Relaxed crystal structures

BaAsH (Cmcm), relaxed in r2SCAN:
{"group": "Cmcm", "cell": {"a": 4.657, "b": 14.172, "c": 4.288}, "sites": [["Ba", "4c", 0, 0.1484, 0.25], ["As", "4c", 0, 0.4534, 0.25], ["H", "4c", 0, 0.7435, 0.25]]}

BaGeH (Cmcm), relaxed in r2SCAN:
{"group": "Cmcm", "cell": {"a": 4.676, "b": 15.035, "c": 4.162}, "sites": [["Ba", "4c", 0, 0.154, 0.25], ["Ge", "4c", 0, 0.4558, 0.25], ["H", "4c", 0, 0.7428, 0.25]]}

BaAgH3 (Pm-3m), relaxed in r2SCAN:
{"group": "Pm-3m", "cell": {"a": 4.107}, "sites": [["Ba", "1a", 0, 0, 0], ["Ag", "1b", 0.5, 0.5, 0.5], ["H", "3c", 0, 0.5, 0.5]]}

BaCuH3 (Pm-3m), relaxed in r2SCAN:
{"group": "Pm-3m", "cell": {"a": 3.91}, "sites": [["Ba", "1a", 0, 0, 0], ["Cu", "1b", 0.5, 0.5, 0.5], ["H", "3c", 0, 0.5, 0.5]]}

Ba2AgH4 (I4/mmm), relaxed in r2SCAN:
{"group": "I4/mmm", "cell": {"a": 4.297, "c": 13.832}, "sites": [["Ba", "4e", 0, 0, 0.3612], ["Ag", "2a", 0, 0, 0], ["H", "4c", 0, 0.5, 0], ["H", "4d", 0, 0.5, 0.25]]}

Ba2PdH4 (I4/mmm), relaxed in r2SCAN:
{"group": "I4/mmm", "cell": {"a": 3.859, "c": 15.54}, "sites": [["Ba", "4e", 0, 0, 0.368], ["Pd", "2a", 0, 0, 0], ["H", "4c", 0, 0.5, 0], ["H", "4e", 0, 0, 0.1909]]}

BaSiH (Cmcm), relaxed in r2SCAN:
{"group": "Cmcm", "cell": {"a": 4.615, "b": 15.369, "c": 4.036}, "sites": [["Ba", "4c", 0, 0.1525, 0.25], ["Si", "4c", 0, 0.4611, 0.25], ["H", "4c", 0, 0.7416, 0.25]]}

Ba2RuH5 (I4mm), relaxed in r2SCAN:
{"group": "I4mm", "cell": {"a": 5.694, "c": 7.966}, "sites": [["Ba", "4b", 0, 0.5, 0.25], ["Ru", "2a", 0, 0, 0.0028], ["H", "8c", 0.215, 0.215, -0.0012], ["H", "2a", 0, 0, 0.2147]]}

BaPtH2 (P4/mmm), relaxed in r2SCAN:
{"group": "P4/mmm", "cell": {"a": 3.813, "c": 4.216}, "sites": [["Ba", "1d", 0.5, 0.5, 0.5], ["Pt", "1a", 0, 0, 0], ["H", "2f", 0, 0.5, 0]]}

Ba2RhH4 (I4/mmm), relaxed in LDA:
{"group": "I4/mmm", "cell": {"a": 5.427, "c": 7.877}, "sites": [["Ba", "4d", 0, 0.5, 0.25], ["Rh", "2a", 0, 0, 0], ["H", "8h", 0.2191, 0.2191, 0]]}

BaAuH3 (Pm-3m), relaxed in r2SCAN:
{"group": "Pm-3m", "cell": {"a": 4.075}, "sites": [["Ba", "1a", 0, 0, 0], ["Au", "1b", 0.5, 0.5, 0.5], ["H", "3c", 0, 0.5, 0.5]]}
